Relaxed structures: amorphous SiO2/HfO2 with an oxide layer of 75% La and 25% Ce

Each slab has the added oxide between SiO2 below and HfO2 above. Learned potentials melted, quenched and relaxed it. DFT then relaxed only its middle, for up to 12 steps.

A slab (Ce2Hf24La6O109Si24), relaxed in r2SCAN:
165
Lattice="10.5 0 0 0 10.5 0 0 0 29" pbc="T T F"
O 7.79 6.24 5.066
O 4.939 6.402 5.118
O 10.41 6.859 5.056
O 6.233 4.165 5.291
O 9.533 4.225 5.396
O 2.525 7.428 5.441
O 0.733 9.463 5.427
O 2.498 0.951 5.606
Si 6.339 5.727 5.621
Si 9.263 5.832 5.649
O 10.414 1.648 5.712
O 7.831 2.153 5.688
O 5.089 1.95 5.85
Si 0.988 7.881 5.776
Si 1.001 0.464 6.054
Si 9.294 2.764 6.122
Si 6.422 2.822 6.159
Si 3.802 6.824 6.233
Si 3.625 1.691 6.518
O 2.949 3.075 7.004
O 6.349 5.993 7.228
O 4.55 7.909 7.198
O 3.467 5.588 7.266
O 9.305 6.053 7.273
O 0.857 7.606 7.379
O 1.061 4.887 7.615
O 0.977 0.293 7.66
O 9.174 3.035 7.745
O 6.599 3.22 7.745
O 7.126 8.416 7.703
O 3.947 0.714 7.751
Si 2.572 4.368 7.878
Si 5.906 7.375 7.933
Si 0.24 6.236 8.008
O 9.079 9.995 8.391
O 6.504 0.295 8.496
Si 7.905 3.385 8.723
Si 7.565 9.588 8.722
Si 0.096 10.39 8.944
Si 4.959 0.565 8.998
O 3.093 4.121 9.37
O 7.893 4.778 9.474
O 5.632 7.221 9.549
O 0.038 6.392 9.573
O 0.827 9.214 9.788
O 4.631 1.894 9.868
O 7.774 2.23 9.905
O 4.701 9.712 9.892
O 0.06 1.137 10.019
O 7.275 9.086 10.266
Si 3.915 3.233 10.457
Si 5.684 8.584 10.497
Si 10.445 6.236 11.183
O 4.974 4.029 11.334
La 6.911 5.465 11.312
Si 1.236 8.981 11.363
Si 7.534 1.992 11.486
O 2.699 2.806 11.471
O 0.722 4.803 11.459
Si 10.36 1.047 11.631
O 8.976 6.328 11.8
O 0.787 7.494 11.779
O 2.748 9.256 11.793
O 8.785 1.026 11.978
O 5.634 8.14 12.025
O 6.358 1.009 12.058
Si 1.446 3.563 12.162
O 0.321 10.099 12.18
O 7.458 3.362 12.323
O 0.437 2.323 12.443
La 7.583 9.523 13.065
O 3.093 6.61 13.232
La 5.416 2.615 13.616
O 1.977 4.1 13.617
Ce 3.737 8.655 13.636
Si 2.991 5.328 14.147
O 4.441 4.637 14.329
O 5.672 9.451 14.567
O 2.09 8.936 14.861
O 8.479 9.835 14.942
O 3.986 1.656 15.175
O 6.818 3.315 15.414
O 2.352 5.568 15.639
O 6.918 6.907 15.603
O 9.694 4.798 15.921
La 1.34 3.227 15.97
O 4.191 7.578 15.967
O 10.415 7.643 16.012
O 9.916 1.97 16.089
Hf 1.933 7.588 16.337
Hf 5.921 8.559 16.341
La 5.418 5.118 16.422
Hf 8.491 3.352 16.455
La 9.944 10.072 16.525
Hf 8.771 6.642 16.562
Si 4.051 1.423 16.764
O 2.472 1.363 17.239
O 4.949 0.098 17.265
O 7.856 8.402 17.402
O 4.72 2.776 17.484
O 7.63 5.05 17.481
O 1.676 9.089 17.711
O 1.492 3.658 18.197
O 1.571 6.591 18.201
O 5.206 8.234 18.403
O 8.702 3.005 18.492
O 9.364 6.682 18.549
O 8.748 10.419 18.648
O 5.014 5.16 18.74
Hf 5.141 10.246 19.309
Hf 8.419 5.054 19.395
Hf 8.467 8.398 19.392
O 6.412 1.41 19.48
Ce 1.844 1.749 19.473
Hf 5.109 3.114 19.487
Hf 1.726 5.106 19.513
Hf 1.784 8.23 19.506
O 3.928 1.364 19.662
Hf 8.468 1.512 19.745
Hf 5.133 6.833 19.807
O 7.184 6.66 19.884
O 10.475 1.351 20.046
O 3.107 6.639 20.109
O 10.408 8.838 20.074
O 3.352 9.399 20.102
O 3.235 3.844 20.158
O 6.865 3.961 20.193
O 10.341 4.638 20.158
O 6.794 9.357 20.182
O 1.6 2.703 21.751
O 5.098 2.702 21.751
O 8.599 2.702 21.753
O 1.597 7.952 21.753
O 5.099 7.953 21.755
O 8.599 7.953 21.755
O 1.602 5.228 21.945
O 5.098 5.227 21.948
O 1.6 10.478 21.947
O 5.101 10.477 21.947
O 8.6 5.226 21.951
O 8.599 10.476 21.952
Hf 3.35 4.113 22.236
Hf 6.848 4.114 22.236
Hf 10.351 4.114 22.236
Hf 3.349 9.365 22.236
Hf 6.849 9.363 22.241
Hf 10.35 9.363 22.239
Hf 1.601 1.45 23.334
Hf 5.1 1.448 23.335
Hf 8.599 1.449 23.336
Hf 1.601 6.698 23.335
Hf 5.099 6.698 23.337
Hf 8.601 6.698 23.337
O 3.349 2.742 23.708
O 6.846 2.74 23.707
O 10.35 2.74 23.706
O 3.346 7.992 23.706
O 6.849 7.991 23.712
O 10.35 7.988 23.709
O 3.351 0.301 23.761
O 6.849 0.301 23.766
O 10.35 0.301 23.762
O 10.353 5.548 23.761
O 3.35 5.551 23.764
O 6.848 5.552 23.761

A slab (Ce2Hf24La6O109Si24), relaxed in r2SCAN:
165
Lattice="10.5 0 0 0 10.5 0 0 0 29" pbc="T T F"
O 7.074 5.351 5.008
O 8.519 3.264 5.079
O 4.987 6.878 5.168
O 9.658 9.838 5.2
O 0.181 1.954 5.348
O 5.812 2.971 5.446
O 0.359 4.674 5.36
O 2.232 6.563 5.438
O 10.15 7.222 5.371
O 7.643 7.976 5.449
O 3.707 4.437 5.483
Si 7.146 3.866 5.677
Si 6.57 6.749 5.659
Si 9.993 3.36 5.771
Si 3.713 6.039 5.831
Si 0.732 6.16 5.94
Si 9.18 8.419 5.875
Si 0.029 0.477 5.999
O 3.584 1.677 6.091
Si 4.358 3.107 6.18
O 1.559 10.446 6.208
Si 2.772 0.63 7.05
O 6.54 6.491 7.247
O 7.267 3.893 7.301
O 9.779 0.637 7.444
O 9.819 3.483 7.382
O 3.912 6.239 7.435
O 9.44 8.628 7.495
O 0.684 6.24 7.57
O 3.672 9.899 7.651
O 4.418 3.445 7.75
O 2.139 1.494 8.278
Si 8.556 4.02 8.256
Si 5.299 6.483 8.259
Si 9.726 9.904 8.52
O 8.817 5.601 8.579
Si 10.34 6.048 8.913
O 5.203 7.971 8.889
Si 3.911 8.961 8.981
O 0.734 9.792 9.089
Si 4.61 3.776 9.324
O 2.606 8.052 9.279
O 5.212 5.317 9.4
O 8.704 3.287 9.676
O 10.498 7.4 9.747
O 8.728 10.051 9.74
Si 2.15 2.083 9.809
O 0.399 4.865 9.849
O 3.127 3.39 9.906
Si 1.177 8.484 9.907
O 5.672 2.902 10.164
O 0.65 2.402 10.32
O 4.302 9.723 10.361
Si 10.089 3.618 10.493
O 2.566 1.02 10.987
O 7.453 1.255 11.091
Si 8.498 0.038 11.308
Si 6.178 2.102 11.504
O 1.269 8.803 11.462
Si 3.784 0.151 11.601
O 4.989 1.114 11.979
O 9.753 3.847 12.034
O 7.809 9.316 12.097
O 9.77 0.509 12.163
La 6.07 7.879 12.321
O 6.753 5.615 12.382
O 2.341 6.724 12.482
O 10.126 7.004 12.667
Si 1.066 7.724 12.665
O 6.449 2.993 12.809
O 3.509 9.729 12.905
O 3.494 4.409 13.142
La 0.302 2.214 13.367
Ce 8.662 5.534 13.47
Hf 5.484 4.479 13.711
Si 3.118 5.896 13.651
O 4.665 6.485 13.88
O 7.651 7.408 14.05
O 1.089 8.583 14.032
O 5.62 9.236 14.289
La 9.12 9.169 14.421
Si 4.104 9.773 14.499
O 9.713 4.045 14.748
O 9.513 1.039 14.905
O 3.825 0.764 15.005
O 2.309 6.065 15.015
O 6.958 4.966 15.071
O 4.782 3.563 15.458
O 1.574 2.257 15.606
O 3.46 8.718 15.584
O 10.346 6.656 15.838
La 6.064 7.418 15.877
Hf 1.565 7.769 15.851
Hf 3.627 2.243 16.314
O 0.288 9.431 16.316
La 7.236 2.985 16.39
Hf 0.139 1.158 16.52
Hf 10.373 4.781 16.538
O 7.795 8.847 16.456
O 5.425 1.575 17.046
O 9.66 2.765 17.213
O 1.607 4.789 17.519
O 1.69 0.468 17.809
O 8.908 5.238 17.785
O 4.747 6.893 17.794
O 1.977 8.096 17.926
O 9.32 0.191 18.022
O 5.664 9.604 18.093
Hf 7.706 9.215 18.399
Hf 0.401 9.31 18.398
O 3.366 2.508 18.512
Hf 3.921 8.637 18.49
O 7.088 2.665 18.674
O 9.486 8.08 18.973
O 7.12 7.394 19.064
Ce 5.559 1.259 19.181
Hf 1.979 4.459 19.369
Hf 8.879 6.195 19.515
Hf 2.145 1.208 19.6
La 9.12 2.086 19.585
Hf 5.443 6.27 19.646
O 0.932 2.779 19.68
O 3.749 10.438 19.89
O 7.371 0.104 19.953
O 3.872 4.957 20.027
O 0.254 5.301 20.046
O 7.264 5.127 20.137
O 4.24 7.785 20.123
O 0.557 10.419 20.09
O 2.102 1.154 21.741
O 5.607 1.15 21.741
O 9.104 1.153 21.744
O 2.101 6.404 21.742
O 5.606 6.401 21.738
O 9.107 6.402 21.738
O 2.105 3.875 21.937
O 5.605 3.873 21.931
O 9.106 3.874 21.939
O 2.104 9.126 21.94
O 5.606 9.123 21.934
O 9.104 9.125 21.934
Hf 0.355 4.99 22.226
Hf 3.855 4.989 22.222
Hf 7.356 4.988 22.221
Hf 0.353 10.24 22.226
Hf 3.855 10.238 22.223
Hf 7.355 10.24 22.225
Hf 2.105 2.402 23.326
Hf 5.605 2.403 23.324
Hf 9.104 2.402 23.33
Hf 2.104 7.653 23.328
Hf 5.605 7.651 23.324
Hf 9.104 7.652 23.324
O 0.354 1.108 23.701
O 3.854 1.106 23.695
O 7.355 1.107 23.7
O 3.856 3.548 23.749
O 0.352 6.357 23.701
O 3.857 6.355 23.696
O 7.356 6.357 23.694
O 0.355 3.55 23.754
O 7.351 3.55 23.751
O 0.352 8.8 23.752
O 3.856 8.797 23.75
O 7.354 8.799 23.751

A slab (Ce2Hf24La6O109Si24), relaxed in r2SCAN:
165
Lattice="10.5 0 0 0 10.5 0 0 0 29" pbc="T T F"
O 1.726 0.815 5.021
O 8.563 4.352 5.075
O 9.904 9.843 5.142
O 4.494 1.259 5.22
O 8.873 7.211 5.154
O 7.326 1.817 5.345
O 9.898 2.016 5.379
O 2.766 3.223 5.402
O 5.592 3.574 5.626
Si 0.227 0.651 5.683
Si 2.967 1.622 5.713
Si 8.208 5.837 5.731
O 6.58 5.995 5.683
Si 8.563 2.838 5.76
Si 5.797 2.002 5.888
O 1.761 5.754 5.907
Si 9.53 8.482 5.97
Si 2.728 4.519 6.356
Si 5.654 4.928 6.492
O 0.451 7.987 6.524
O 4.114 5.325 6.617
Si 1.43 6.865 7.058
O 8.553 8.902 7.183
O 0.432 0.506 7.299
O 2.876 1.287 7.307
O 8.64 5.703 7.301
O 8.455 3.114 7.374
O 5.712 1.647 7.459
O 2.737 7.598 7.688
O 2.188 3.916 7.771
O 6.353 4.644 7.938
Si 7.969 4.474 8.148
Si 1.719 0.686 8.283
O 0.811 6.047 8.31
O 6.681 10.021 8.601
Si 8.082 9.222 8.681
Si 6.462 1.115 8.816
Si 1.087 4.488 8.799
O 2.694 9.955 8.843
O 10.36 3.431 8.963
Si 2.472 8.386 9.149
O 7.958 1.663 9.19
O 9.335 9.929 9.496
O 1.519 1.549 9.58
Si 9.035 2.756 9.723
O 8.169 4.17 9.708
O 7.733 7.976 9.714
O 0.936 8.427 9.712
O 5.494 1.369 10.039
O 1.79 4.562 10.261
O 3.344 7.895 10.415
Si 10.365 9.274 10.573
La 3.489 1.411 10.799
O 9.446 2.092 11.14
Si 7.993 7.887 11.348
O 9.6 8.233 11.532
O 9.988 4.649 11.573
O 0.503 10.473 11.556
Si 1.051 4.28 11.657
O 7.832 6.314 11.776
Si 3.335 8.309 12.025
Si 0.086 1.486 12.079
O 1.32 2.662 12.056
O 3.436 9.98 12.162
O 4.78 3.051 12.253
O 7.563 3.81 12.393
Si 8.63 5.053 12.386
O 7.198 8.821 12.364
O 1.788 5.126 12.785
O 4.617 7.782 12.793
O 1.971 7.95 12.874
Si 6.187 3.229 13.04
O 10.347 1.32 13.661
La 5.535 9.649 13.767
O 9.156 5.458 13.873
O 6.462 1.895 13.953
La 3.322 3.837 14.035
O 5.805 4.291 14.277
La 1.567 9.925 14.287
Ce 0.87 6.496 14.387
O 0.044 8.166 14.795
O 3.686 0.114 14.92
La 7.227 6.395 15.097
O 3.203 5.837 15.261
O 1.036 4.153 15.352
O 5.252 7.714 15.444
Ce 10.302 2.465 15.772
Hf 6.258 2.817 15.832
O 1.598 1.307 15.953
O 4.105 2.99 16.014
Si 3.859 7.147 15.994
O 2.603 8.207 16.058
O 8.114 1.843 16.442
O 7.466 4.448 16.414
O 8.161 7.77 16.517
O 5.662 0.996 16.607
Hf 3.584 1.035 16.714
La 2.396 4.406 17.568
O 3.967 6.7 17.589
O 0.415 3.031 17.77
O 0.844 9.547 17.923
O 6.032 3.01 18.041
O 1.209 6.479 18.014
Hf 7.187 1.043 18.103
O 6.225 9.632 18.131
Hf 2.313 8.266 18.183
O 3.553 10.027 18.154
O 6.599 6.339 18.288
Hf 7.62 8.194 18.306
Hf 7.46 4.462 18.447
O 3.367 2.261 18.502
O 8.612 10.207 18.605
O 8.317 2.535 19.138
O 9.23 4.955 19.101
O 3.803 4.742 19.462
Hf 4.954 6.39 19.543
O 9.184 7.85 19.487
Hf 10.314 9.759 19.54
Hf 10.215 2.938 19.618
Hf 4.777 2.968 19.645
Hf 0.054 6.349 19.636
Hf 4.923 9.665 19.625
O 3.708 8.006 19.751
O 5.866 1.078 19.959
O 0.56 1.118 20.074
O 1.001 4.529 20.137
O 6.244 4.577 20.142
O 1.12 8.15 20.119
O 6.238 8.097 20.144
O 4.994 2.844 21.767
O 10.244 2.844 21.761
O 4.992 6.346 21.768
O 10.242 6.345 21.763
O 4.991 9.845 21.768
O 10.242 9.843 21.762
O 2.273 2.844 21.961
O 7.521 2.845 21.965
O 2.271 6.344 21.962
O 7.519 6.347 21.966
O 2.27 9.845 21.962
O 7.519 9.845 21.965
Hf 1.159 1.095 22.245
Hf 1.16 4.593 22.246
Hf 1.158 8.094 22.246
Hf 6.408 1.096 22.253
Hf 6.41 4.595 22.252
Hf 6.406 8.096 22.255
Hf 8.997 2.844 23.349
Hf 8.995 6.345 23.349
Hf 8.995 9.844 23.349
Hf 3.745 2.843 23.352
Hf 3.743 6.343 23.352
Hf 3.742 9.844 23.352
O 5.039 1.094 23.725
O 10.29 1.095 23.717
O 5.04 4.594 23.722
O 10.291 4.592 23.717
O 5.038 8.094 23.727
O 10.29 8.095 23.72
O 2.598 1.095 23.775
O 7.85 1.095 23.778
O 2.599 4.594 23.776
O 7.851 4.597 23.777
O 2.597 8.094 23.774
O 7.85 8.097 23.778

A slab (Ce2Hf24La6O109Si24), relaxed in r2SCAN:
165
Lattice="10.5 0 0 0 10.5 0 0 0 29" pbc="T T F"
O 9.453 1.031 5.047
O 0.976 9.902 5.039
O 2.692 1.472 5.059
O 9.105 8.671 5.245
O 3.424 9.337 5.232
O 3.265 4.152 5.281
O 4.354 6.725 5.305
O 8.498 3.562 5.428
Si 9.963 10.041 5.558
O 0.69 3.065 5.677
O 5.934 4.643 5.717
Si 2.359 10.477 5.654
Si 9.647 2.476 5.842
Si 2.338 2.895 5.809
O 8.193 6.123 5.772
Si 4.397 5.188 5.92
Si 4.208 8.184 6.052
Si 7.524 4.675 6.157
O 5.645 8.907 6.33
Si 8.807 7.499 6.378
O 10.143 7.243 7.242
O 9.979 10.101 7.18
O 2.252 0.192 7.286
O 9.347 2.107 7.405
O 2.799 2.696 7.366
O 3.351 7.867 7.405
O 7.481 0.161 7.532
O 3.961 5.355 7.488
O 7.769 8.031 7.485
Si 6.704 9.219 7.515
O 7.533 4.379 7.743
Si 9.003 0.622 7.962
Si 2.952 1.328 8.23
Si 3.072 6.487 8.24
O 1.5 6.109 8.374
O 4.458 0.77 8.494
Si 0.185 7.019 8.728
O 5.791 8.982 8.847
Si 6.952 3.933 9.202
O 6.591 2.36 9.418
O 9.281 0.388 9.525
O 9.839 5.925 9.488
O 0.186 8.45 9.572
Si 4.888 10.128 9.586
O 2.525 1.761 9.738
O 5.61 4.683 9.665
O 3.716 6.516 9.73
O 8.237 4.048 10.203
Si 9.782 9.546 10.437
O 7.484 6.514 10.462
O 6.1 0.137 10.595
Si 4.427 5.319 10.605
Si 8.731 5.566 10.568
O 3.825 9.497 10.576
O 3.296 4.14 10.836
Si 6.265 1.721 10.883
Si 3.146 2.544 11.093
O 8.536 8.978 11.202
O 4.744 2.089 11.435
La 6.406 8.113 11.451
O 0.181 10.492 11.454
O 7.514 1.875 11.913
O 5.005 6 11.932
O 9.502 5.39 11.966
Ce 9.693 1.903 12.075
O 2.121 2.007 12.207
La 2.354 9.937 12.377
O 1.206 8.073 12.946
Si 8.959 5.256 13.489
O 7.444 4.837 13.614
O 6.715 8.054 13.776
O 9.682 1.09 13.903
O 9.997 4.021 13.98
O 1.674 5.582 14.094
Si 1.856 7.211 14.105
O 3.486 7.479 14.125
O 9.341 6.639 14.248
La 5.46 5.739 14.335
O 4.396 3.514 14.491
O 3.37 10.184 14.492
La 5.161 1.195 14.792
Si 0.761 4.516 14.901
O 7.356 1.02 15.14
Hf 8.113 7.903 15.087
Si 8.898 0.715 15.335
O 1.648 3.294 15.466
O 1.51 7.779 15.645
O 9.168 9.607 15.629
Hf 3.55 8.627 15.888
O 7.171 6.606 16.134
Hf 3.565 3.654 16.226
O 0.16 5.184 16.263
O 9.688 1.45 16.546
O 4.594 7.074 16.484
O 5.083 9.861 16.509
O 5.21 4.665 16.828
O 4.548 2.155 16.928
La 0.425 10.062 17.512
La 0.361 3.196 17.751
O 2.467 4.715 17.829
Hf 6.002 6.512 17.825
Ce 1.019 6.584 17.769
O 2.471 8.652 17.798
O 1.824 1.387 17.987
O 7.322 8.522 17.98
O 7.39 4.709 18.103
O 6.791 1.385 18.266
Hf 5.851 3.311 18.326
Hf 5.872 9.961 18.307
O 10.082 8 18.47
O 10.252 5.325 18.967
O 5.031 8.071 18.974
O 5.052 5.285 19.244
O 9.436 10.389 19.265
O 4.278 10.454 19.425
O 4.261 2.895 19.501
O 9.416 2.886 19.484
Hf 8.461 8.503 19.603
Hf 2.854 1.398 19.67
Hf 8.187 1.371 19.738
Hf 3.241 4.732 19.732
Hf 8.483 4.771 19.719
Hf 3.246 8.593 19.677
O 2.3 6.675 19.935
O 7.586 6.66 20.06
O 1.834 3.173 20.196
O 7.005 3.182 20.209
O 7.073 10.042 20.2
O 1.857 10.103 20.2
O 3.076 1.388 21.831
O 8.327 1.387 21.833
O 3.076 4.882 21.829
O 8.325 4.884 21.834
O 3.074 8.387 21.826
O 8.324 8.385 21.832
O 0.548 1.39 22.027
O 5.798 1.383 22.021
O 0.546 4.886 22.025
O 5.798 4.88 22.026
O 0.546 8.387 22.027
O 5.796 8.381 22.023
Hf 1.666 3.138 22.315
Hf 6.916 3.132 22.314
Hf 1.661 6.636 22.311
Hf 6.912 6.632 22.314
Hf 1.662 10.138 22.313
Hf 6.913 10.133 22.314
Hf 4.33 1.381 23.414
Hf 9.579 1.387 23.418
Hf 4.327 4.879 23.415
Hf 9.578 4.884 23.418
Hf 4.325 8.381 23.412
Hf 9.575 8.385 23.417
O 0.227 3.138 23.843
O 3.035 3.136 23.79
O 5.477 3.128 23.84
O 8.284 3.135 23.791
O 0.223 6.634 23.84
O 3.031 6.637 23.782
O 5.472 6.63 23.838
O 8.28 6.638 23.789
O 0.224 10.137 23.838
O 3.032 10.133 23.786
O 5.474 10.132 23.836
O 8.282 10.136 23.789

A slab (Ce2Hf24La6O109Si24), relaxed in r2SCAN:
165
Lattice="10.5 0 0 0 10.5 0 0 0 30" pbc="T T F"
O 9.097 1.572 5.45
O 8.231 4.339 5.538
O 7.171 6.848 5.54
O 8.261 9.441 5.596
O 0.413 10.182 5.839
Si 9.341 0.075 6.101
Si 8.939 3.014 6.242
O 5.529 4.785 6.21
Si 7.1 5.345 6.22
Si 7.196 8.347 6.228
O 5.653 8.899 6.246
O 3.192 10.084 6.191
O 5.599 0.946 6.424
O 2.897 3.779 6.663
O 10.487 3.394 6.753
Si 4.717 10.113 6.811
Si 1.708 10.411 6.823
O 1.726 1.472 7.261
O 7.702 2.66 7.265
Si 1.526 3.075 7.327
Si 4.393 4.19 7.269
Si 6.295 1.896 7.562
O 9.164 0.213 7.719
O 7.541 5.536 7.78
O 7.702 8.119 7.757
O 5.116 2.912 7.965
O 1.435 9.415 8.079
O 4.487 10.1 8.42
O 4.138 5.215 8.502
Si 7.386 6.855 8.724
O 6.744 0.899 8.754
O 1.603 3.578 8.86
Si 8.28 0.438 9.039
O 5.848 6.997 9.223
Si 1.254 9.607 9.652
Si 4.645 6.071 9.779
O 8.551 6.905 9.816
O 0.707 0.607 9.906
O 8.269 9.56 9.872
Si 4.18 10.289 10.005
O 8.8 1.521 10.16
O 0.189 8.522 10.198
O 2.739 9.523 10.284
Si 9.097 8.3 10.449
O 4.24 1.336 10.47
Si 1.504 3.833 10.48
O 3.54 6.94 10.602
O 1.584 5.426 10.766
Si 10.256 1.421 10.925
O 4.747 4.989 10.992
O 0.271 2.936 11.054
O 5.172 9.641 11.119
O 2.772 3.597 11.534
Si 3.136 5.359 11.536
Ce 6.013 1.326 11.809
O 8.7 8.168 11.985
O 10.204 0.583 12.315
La 3.541 8.543 12.643
O 2.23 0.011 12.696
O 7.438 0.173 12.862
O 3.15 6.004 13.039
O 0.53 8.588 13.024
O 5.52 2.645 13.222
Si 9.553 7.985 13.329
Si 0.764 10.218 13.272
La 3.021 2.129 13.602
O 9.575 6.431 13.735
O 4.596 0.137 14.18
O 0.793 2.925 14.193
Si 8.114 0.007 14.306
O 6.97 5.787 14.27
O 8.811 8.98 14.424
O 8.815 3.896 14.541
Si 8.528 5.502 14.597
O 8.906 1.357 14.668
O 3.001 8.048 14.818
O 0.664 10.447 14.827
Si 9.88 2.659 14.913
O 3.504 4.024 15.007
Hf 3.084 6.073 15.135
La 5.844 3.903 15.426
O 6.966 10.244 15.435
Si 5.382 0.253 15.612
O 2.61 1.664 15.899
O 1.504 5.452 16.088
O 8.618 6.042 16.102
La 6.845 7.677 16.157
O 5.353 1.741 16.285
O 4.825 6.012 16.265
La 2.314 9.917 16.332
Hf 1.882 3.428 16.447
O 10.324 2.667 16.469
O 4.861 9.504 16.544
O 3.409 3.869 17.901
La 9.996 5.806 18.002
O 8.437 7.845 17.969
O 5.933 4.037 18.143
O 0.886 7.843 18.122
O 0.848 0.613 18.233
O 8.672 0.7 18.242
O 8.648 3.857 18.21
O 3.474 0.459 18.284
O 0.909 3.809 18.289
O 5.962 7.5 18.293
O 3.488 7.591 18.254
O 5.962 0.486 18.514
Hf 4.749 2.193 18.526
Hf 4.673 5.792 18.472
Ce 9.883 9.399 18.508
Hf 9.879 2.317 18.618
Hf 4.691 9.28 18.734
Hf 7.35 4.081 19.765
Hf 2.062 7.535 19.792
Hf 7.355 7.54 19.84
Hf 2.099 0.56 19.864
Hf 7.381 0.612 19.895
Hf 2.118 4.026 19.872
O 3.262 5.701 19.883
O 8.425 5.855 19.865
O 3.275 2.31 19.984
O 3.212 9.289 20.132
O 8.436 9.319 20.132
O 8.488 2.332 20.179
O 5.938 2.372 20.215
O 0.793 5.82 20.216
O 5.903 5.774 20.195
O 0.697 2.263 20.294
O 5.934 9.195 20.326
O 0.722 9.317 20.301
O 1.841 0.543 21.947
O 1.844 4.047 21.948
O 7.093 0.551 21.954
O 7.094 4.041 21.953
O 1.843 7.545 21.952
O 7.093 7.545 21.953
O 4.566 0.546 22.143
O 9.815 0.545 22.142
O 4.566 4.044 22.146
O 9.816 4.046 22.145
O 4.567 7.544 22.147
O 9.815 7.546 22.146
Hf 0.43 2.296 22.429
Hf 5.683 2.295 22.439
Hf 0.431 5.796 22.434
Hf 5.68 5.794 22.436
Hf 0.431 9.295 22.433
Hf 5.68 9.296 22.434
Hf 3.094 0.543 23.532
Hf 8.346 0.545 23.537
Hf 3.094 4.043 23.535
Hf 8.346 4.044 23.538
Hf 3.095 7.544 23.536
Hf 8.345 7.545 23.537
O 1.8 2.296 23.902
O 7.051 2.298 23.916
O 1.8 5.795 23.909
O 7.051 5.796 23.909
O 1.8 9.299 23.907
O 7.05 9.299 23.907
O 4.241 2.293 23.961
O 9.494 2.294 23.958
O 4.242 5.793 23.961
O 9.492 5.795 23.96
O 4.241 9.294 23.958
O 9.492 9.295 23.96

A slab (Ce2Hf24La6O109Si24), relaxed in r2SCAN:
165
Lattice="10.5 0 0 0 10.5 0 0 0 30" pbc="T T F"
O 8.393 4.509 5.398
O 8.244 7.063 5.388
O 7.973 9.884 5.472
O 0.347 5.81 5.609
O 7.394 2.097 5.74
O 5.726 4.216 5.873
O 3.001 4.612 5.902
Si 9.213 5.822 5.924
O 9.852 1.128 6.076
Si 8.248 0.815 6.248
Si 7.237 3.66 6.176
Si 8.273 8.459 6.229
O 0.649 3.451 6.319
Si 1.443 4.853 6.412
O 4.195 2.248 6.509
Si 4.308 3.884 6.596
O 9.821 8.393 6.666
Si 0.405 1.994 6.956
O 1.873 1.411 7.207
O 1.326 9.439 7.476
Si 3.43 1.327 7.596
O 9.158 5.789 7.551
O 7.431 8.527 7.644
O 3.8 10.243 7.701
O 7.784 0.582 7.802
O 7.485 3.846 7.789
O 1.698 5.361 7.943
Si 0.031 8.687 8.069
O 4.382 4.26 8.2
O 3.086 7.684 8.263
Si 2.68 9.255 8.324
O 10.147 2.132 8.351
Si 8.338 4.94 8.647
Si 7.905 9.722 8.683
Si 1.965 6.646 8.882
O 0.535 7.417 8.939
O 9.495 9.501 9.013
O 3.798 1.893 9.069
O 7.375 5.941 9.446
Si 4.28 3.366 9.573
O 9.26 4.15 9.719
Si 9.912 2.646 9.844
O 2.457 9.589 9.899
O 6.968 9.784 9.981
O 5.712 3.275 10.359
O 2.358 6.321 10.367
O 8.922 1.682 10.707
O 0.793 2.724 10.694
O 3.342 4.026 10.712
O 5.654 7.489 10.778
Si 6.939 6.456 10.879
Si 6.61 8.774 11.167
O 7.909 7.709 11.438
Si 1.862 9.692 11.407
O 0.305 10.073 11.44
Si 2.671 5.27 11.527
Si 6.114 3.634 11.886
O 6.708 5.211 11.885
O 2.761 0.303 12.205
O 1.265 4.782 12.205
Si 8.72 1.907 12.316
Si 0.816 3.235 12.25
O 7.259 2.619 12.41
O 1.927 8.361 12.357
O 6.182 9.62 12.447
O 3.479 5.992 12.699
O 9.794 3.052 12.788
O 5.086 3.573 13.098
La 9.867 9.029 13.144
O 1.819 2.485 13.26
O 8.687 0.708 13.377
Si 2.233 0.932 13.613
Si 5.917 8.978 13.949
Hf 2.627 7.425 14.029
O 4.494 8.23 13.958
O 7.026 7.79 14.196
O 0.946 0.174 14.26
La 5.498 5.728 14.252
O 0.628 7.471 14.52
O 3.443 0.993 14.688
La 6.135 1.943 14.743
O 6.159 10.079 15.079
O 7.076 4.397 15.196
O 3.335 5.886 15.359
La 9.829 1.139 15.939
O 10.427 3.492 15.894
O 9.247 9.169 15.877
O 2.632 8.409 15.955
O 7.877 2.215 16.262
Hf 8.705 4.412 16.338
Hf 0.461 8.042 16.417
O 9.078 6.477 16.514
O 5.752 6.649 16.491
Ce 7.384 8.052 16.505
O 4.796 1.962 16.711
La 2.133 4.021 16.701
Ce 3.5 0.175 16.786
Hf 3.859 7.061 17.143
O 0.949 9.943 17.18
O 1.577 6.504 17.283
O 4.932 9.012 17.282
O 2.14 1.822 17.905
O 3.762 5.137 18.1
O 8.319 4.077 18.231
La 6.218 2.853 18.347
O 0.66 4.264 18.594
O 10.297 7.994 18.665
O 7.215 8.147 18.746
O 6.455 0.517 18.806
O 9.411 1.122 18.764
Hf 0.096 10.072 18.984
Hf 0.816 6.148 19.088
O 3.966 7.518 19.144
O 3.77 0.076 19.16
Hf 5.205 9.126 19.328
Hf 2.627 1.699 19.796
O 4.025 3.118 19.838
Hf 9.556 3.555 19.899
O 9.555 5.734 19.981
Hf 8.618 7.572 20.061
Hf 3.983 5.293 20.16
Hf 7.738 0.563 20.25
O 7.72 2.567 20.281
O 9.155 9.581 20.444
O 1.343 10.337 20.428
O 5.7 5.922 20.515
O 0.892 2.536 20.602
O 2.042 6.203 20.633
O 6.362 9.547 20.959
O 7.768 7.001 21.686
O 10.156 7.851 21.768
O 9.567 3.878 21.957
O 4.426 4.352 22.166
Hf 0.351 9.882 22.24
O 4.443 0.973 22.325
O 7.057 0.971 22.275
O 9.764 1.075 22.303
O 6.954 4.417 22.284
O 4.493 7.822 22.29
O 1.672 4.445 22.508
Hf 1.002 6.441 22.491
Hf 5.934 2.699 22.661
Hf 6.039 6.232 22.691
O 1.744 0.786 22.833
Hf 0.601 2.643 22.768
O 1.765 8.39 23.038
Hf 5.84 9.911 23.004
Hf 8.615 7.654 23.363
O 6.639 8.18 23.493
Hf 8.526 4.346 23.686
O 9.918 6.078 23.699
Hf 8.394 1.032 23.839
Hf 3.22 4.448 23.811
O 9.354 9.553 23.802
Hf 3.46 7.794 23.948
Hf 3.319 1.168 23.972
O 4.566 2.769 24.201
O 7.287 2.784 24.169
O 7.488 6.019 24.189
O 4.645 6.06 24.21
O 9.762 2.702 24.321
O 2.19 6.203 24.252
O 2.089 2.778 24.373
O 4.021 9.749 24.396
O 6.777 0.089 24.579
